Relaxed surfaces of Sr2SeS (R-3m)

Miller indices refer to the conventional cell with roughly a = 4.4 Å, c = 21.4 Å. A slab's termination, or an adsorbate's site, needn't be the most stable one. Unless it was free, the lattice is the bulk crystal's, which may come from another functional.

A (10-14) slab (5 S, 5 Se and 10 Sr atoms), relaxed in r2SCAN+rVV10:
20
Lattice="4.3322 0 0 0 8.6698 0 0 0 27.7245" pbc="T T F"
Se 2.166 2.17 7.668
Sr 0 4.399 7.769
S 2.166 6.518 7.774
Sr 0 8.624 7.822
S 0 0.011 10.797
Sr 2.166 2.125 10.804
Se 0 4.336 10.807
Sr 2.166 6.557 10.767
Sr 0 0.056 13.825
S 2.166 2.17 13.862
Sr 0 4.284 13.899
Se 2.166 6.505 13.862
Se 0 0.004 16.918
Sr 2.166 2.216 16.92
S 0 4.33 16.927
Sr 2.166 6.453 16.957
Sr 0 4.386 19.902
S 2.166 6.492 19.95
Sr 0 8.611 19.956
Se 2.166 2.171 20.057
